Relaxed structures: Fm-3m Au(110) on Fdd2 Ba3P4(110)

12 cells of Au(110) on 2 of Ba3P4(110), with [1-10] along [1-10]; the film is strained by +1.0% and +0.3% in the plane and −0.7% along its normal. The learned potential PET-MAD placed the film on the substrate, for up to three pairs of terminations. DFT then relaxed up to 6 Å on each side of the interface, with the rest of the substrate held and the rest of the film rigid, and the same atoms of each slab alone.

The interface (Au96Ba48P64), relaxed in r2SCAN+rVV10:
208
Lattice="0 11.7431 0 -12.3677 0 0 0 0 48" pbc="T T F"
P -12.071 8.518 7.079
P -5.887 8.518 7.079
Ba -10.835 5.775 7.802
Ba -4.651 5.775 7.802
Ba -12.233 11.534 7.791
Ba -6.05 11.534 7.791
P -6.247 2.965 8.704
P -0.063 2.965 8.704
P -7.561 4.76 8.76
P -1.377 4.76 8.76
P -10.735 8.858 8.775
P -4.551 8.858 8.775
Ba -7.697 8.109 9.603
Ba -1.513 8.109 9.603
Ba -9.271 2.466 9.954
Ba -3.087 2.466 9.954
P -7.668 11.541 10.441
P -1.484 11.541 10.441
P -6.213 1.508 10.501
P -0.029 1.508 10.501
P -10.835 7.465 10.625
P -4.651 7.465 10.625
Ba -10.772 10.559 11.581
Ba -4.588 10.559 11.581
Ba -12.326 4.645 11.674
Ba -6.142 4.645 11.674
P -12.238 7.81 12.327
P -6.054 7.81 12.327
P -9.146 3.838 12.795
P -2.962 3.838 12.795
Ba -9.222 7.019 13.433
Ba -3.039 7.019 13.433
Ba -7.677 1.049 13.554
Ba -1.493 1.049 13.554
P -7.768 4.169 14.505
P -1.584 4.169 14.505
P -10.692 0.127 14.553
P -4.508 0.127 14.553
P -9.314 10.128 14.576
P -3.13 10.128 14.576
Ba -10.819 3.485 15.435
Ba -4.635 3.485 15.435
Ba -12.365 9.356 15.435
Ba -6.181 9.356 15.435
P -10.692 6.842 16.318
P -4.508 6.842 16.318
P -9.314 8.584 16.295
P -3.13 8.584 16.295
P -7.768 2.8 16.366
P -1.584 2.8 16.366
Ba -7.677 5.92 17.317
Ba -1.493 5.92 17.317
Ba -9.222 11.694 17.438
Ba -3.039 11.694 17.438
P -9.146 3.132 18.076
P -2.962 3.132 18.076
P -12.238 10.903 18.544
P -6.054 10.903 18.544
Ba -12.314 2.341 19.182
Ba -6.13 2.341 19.182
Ba -10.768 8.114 19.303
Ba -4.585 8.114 19.303
P -6.222 5.45 20.325
P -0.038 5.45 20.325
P -7.6 7.192 20.302
P -1.416 7.192 20.302
P -10.86 11.234 20.254
P -4.676 11.234 20.254
Ba -9.273 4.678 21.184
Ba -3.089 4.678 21.184
Ba -7.727 10.55 21.184
Ba -1.543 10.55 21.184
P -6.222 3.906 22.044
P -0.038 3.906 22.044
P -7.6 2.164 22.067
P -1.416 2.164 22.067
P -10.86 9.865 22.115
P -4.676 9.865 22.115
Ba -10.768 1.242 23.066
Ba -4.585 1.242 23.066
Ba -12.314 7.016 23.187
Ba -6.13 7.016 23.187
P -12.238 10.197 23.825
P -6.054 10.197 23.825
P -9.206 6.35 24.236
P -3.005 6.266 24.43
Ba -1.477 3.465 24.938
Ba -9.131 9.558 24.926
Ba -7.723 3.549 25.108
Ba -3.153 9.379 25.062
P -7.837 6.868 25.924
P -3.142 0.839 25.966
P -4.442 2.641 25.971
P -1.492 6.601 26.007
P -9.372 0.857 26.078
P -10.775 2.565 26.18
Ba -0.048 11.606 26.585
Ba -6.093 0.259 27.03
Ba -10.76 6.055 27.077
P -1.299 4.901 27.526
P -7.318 5.464 27.557
Ba -4.243 6.058 27.605
P -3.029 11.152 27.738
P -9.007 11.264 27.83
P -4.5 9.556 28.214
P -10.463 9.738 28.548
Ba -7.469 8.404 28.779
Ba -3.033 2.411 28.873
P -8.677 5.001 29.212
P -1.432 5.84 29.445
Ba -10.502 2.456 29.453
Au -7.844 0.379 29.735
Au -7.191 3.148 29.72
Au -11.877 11.271 29.73
Ba -1.757 9.131 29.907
Au -11.776 6.841 30.098
Au -5.156 9.97 30.596
Au -4.987 4.293 30.844
Au -5.451 1.262 30.902
Au -9.193 6.619 30.943
Au -9.535 9.776 30.936
Au -1.052 4.088 31.022
Au -5.231 7.044 30.966
Au -1.114 1.117 31.093
Au -7.342 8.451 32.225
Au -3.34 11.431 32.213
Au -3.247 2.559 32.28
Au -3.148 5.651 32.346
Au -7.41 11.319 32.303
Au -7.495 2.506 32.411
Au -7.216 5.374 32.357
Au -11.502 8.409 32.384
Au -11.513 2.608 32.511
Au -11.417 5.479 32.489
Au -3.375 8.51 32.48
Au -11.475 11.354 32.467
Au -1.194 7.044 33.727
Au -1.252 9.923 33.653
Au -9.47 1.081 33.75
Au -5.331 1.105 33.812
Au -9.398 4.031 33.752
Au -5.266 3.994 33.798
Au -9.362 6.974 33.779
Au -9.411 9.89 33.786
Au -5.381 9.967 33.751
Au -1.257 1.078 33.886
Au -1.248 4.063 33.851
Au -5.368 6.983 33.863
Au -7.396 2.558 35.24
Au -3.283 2.568 35.248
Au -7.382 5.478 35.237
Au -3.26 5.54 35.227
Au -11.525 8.45 35.238
Au -7.388 8.46 35.236
Au -3.278 11.344 35.224
Au -7.401 11.389 35.232
Au -11.494 2.568 35.298
Au -11.501 5.525 35.27
Au -3.26 8.464 35.283
Au -11.518 11.356 35.263
Au -9.448 1.103 36.694
Au -5.326 1.103 36.694
Au -1.203 1.103 36.694
Au -9.448 4.039 36.694
Au -5.326 4.039 36.694
Au -1.203 4.039 36.694
Au -9.448 6.974 36.694
Au -5.326 6.974 36.694
Au -1.203 6.974 36.694
Au -9.448 9.91 36.694
Au -5.326 9.91 36.694
Au -1.203 9.91 36.694
Au -11.512 2.571 38.091
Au -7.389 2.571 38.091
Au -3.267 2.571 38.091
Au -11.512 5.506 38.091
Au -7.389 5.506 38.091
Au -3.267 5.506 38.091
Au -11.512 8.442 38.091
Au -7.389 8.442 38.091
Au -3.267 8.442 38.091
Au -11.512 11.378 38.091
Au -7.389 11.378 38.091
Au -3.267 11.378 38.091
Au -9.449 1.097 39.673
Au -5.327 1.097 39.673
Au -1.204 1.097 39.673
Au -9.449 4.033 39.673
Au -5.327 4.033 39.673
Au -1.204 4.033 39.673
Au -9.449 6.969 39.673
Au -5.327 6.969 39.673
Au -1.204 6.969 39.673
Au -9.449 9.905 39.673
Au -5.327 9.905 39.673
Au -1.204 9.905 39.673
Au -11.508 2.564 40.91
Au -7.386 2.564 40.91
Au -3.263 2.564 40.91
Au -11.508 5.5 40.91
Au -7.386 5.5 40.91
Au -3.263 5.5 40.91
Au -11.508 8.436 40.91
Au -7.386 8.436 40.91
Au -3.263 8.436 40.91
Au -11.508 11.372 40.91
Au -7.386 11.372 40.91
Au -3.263 11.372 40.91

The strained slab of Fm-3m Au(110) alone (Au96), relaxed in r2SCAN+rVV10:
96
Lattice="0 11.7431 0 -12.3677 0 0 0 0 23.04" pbc="T T F"
Au -9.444 1.107 6.617
Au -5.322 1.107 6.617
Au -1.199 1.107 6.617
Au -9.444 4.042 6.617
Au -5.322 4.042 6.617
Au -1.199 4.042 6.617
Au -9.444 6.978 6.617
Au -5.322 6.978 6.617
Au -1.199 6.978 6.617
Au -9.444 9.914 6.617
Au -5.322 9.914 6.617
Au -1.199 9.914 6.617
Au -11.506 2.574 7.842
Au -7.383 2.574 7.842
Au -3.261 2.574 7.842
Au -11.506 5.51 7.842
Au -7.383 5.51 7.842
Au -3.261 5.51 7.842
Au -11.506 8.446 7.842
Au -7.383 8.446 7.842
Au -3.261 8.446 7.842
Au -11.506 11.382 7.842
Au -7.383 11.382 7.842
Au -3.261 11.382 7.842
Au -9.445 1.107 9.415
Au -5.323 1.107 9.415
Au -1.2 1.107 9.415
Au -9.445 4.042 9.415
Au -5.323 4.042 9.415
Au -1.2 4.042 9.415
Au -9.445 6.978 9.415
Au -5.323 6.978 9.415
Au -1.2 6.978 9.415
Au -9.445 9.914 9.415
Au -5.323 9.914 9.415
Au -1.2 9.914 9.415
Au -11.507 2.575 10.796
Au -7.384 2.575 10.796
Au -3.261 2.575 10.796
Au -11.507 5.51 10.796
Au -7.384 5.51 10.796
Au -3.261 5.51 10.796
Au -11.507 8.446 10.796
Au -7.384 8.446 10.796
Au -3.261 8.446 10.796
Au -11.507 11.382 10.796
Au -7.384 11.382 10.796
Au -3.261 11.382 10.796
Au -9.446 1.106 12.258
Au -5.323 1.106 12.258
Au -1.201 1.106 12.258
Au -9.446 4.042 12.258
Au -5.323 4.042 12.258
Au -1.201 4.042 12.258
Au -9.446 6.978 12.258
Au -5.323 6.978 12.258
Au -1.201 6.978 12.258
Au -9.446 9.914 12.258
Au -5.323 9.914 12.258
Au -1.201 9.914 12.258
Au -11.509 2.574 13.656
Au -7.387 2.574 13.656
Au -3.264 2.574 13.656
Au -11.509 5.51 13.656
Au -7.387 5.51 13.656
Au -3.264 5.51 13.656
Au -11.509 8.446 13.656
Au -7.387 8.446 13.656
Au -3.264 8.446 13.656
Au -11.509 11.382 13.656
Au -7.387 11.382 13.656
Au -3.264 11.382 13.656
Au -9.447 1.101 15.238
Au -5.324 1.101 15.238
Au -1.202 1.101 15.238
Au -9.447 4.037 15.238
Au -5.324 4.037 15.238
Au -1.202 4.037 15.238
Au -9.447 6.973 15.238
Au -5.324 6.973 15.238
Au -1.202 6.973 15.238
Au -9.447 9.908 15.238
Au -5.324 9.908 15.238
Au -1.202 9.908 15.238
Au -11.506 2.568 16.475
Au -7.383 2.568 16.475
Au -3.261 2.568 16.475
Au -11.506 5.504 16.475
Au -7.383 5.504 16.475
Au -3.261 5.504 16.475
Au -11.506 8.439 16.475
Au -7.383 8.439 16.475
Au -3.261 8.439 16.475
Au -11.506 11.375 16.475
Au -7.383 11.375 16.475
Au -3.261 11.375 16.475
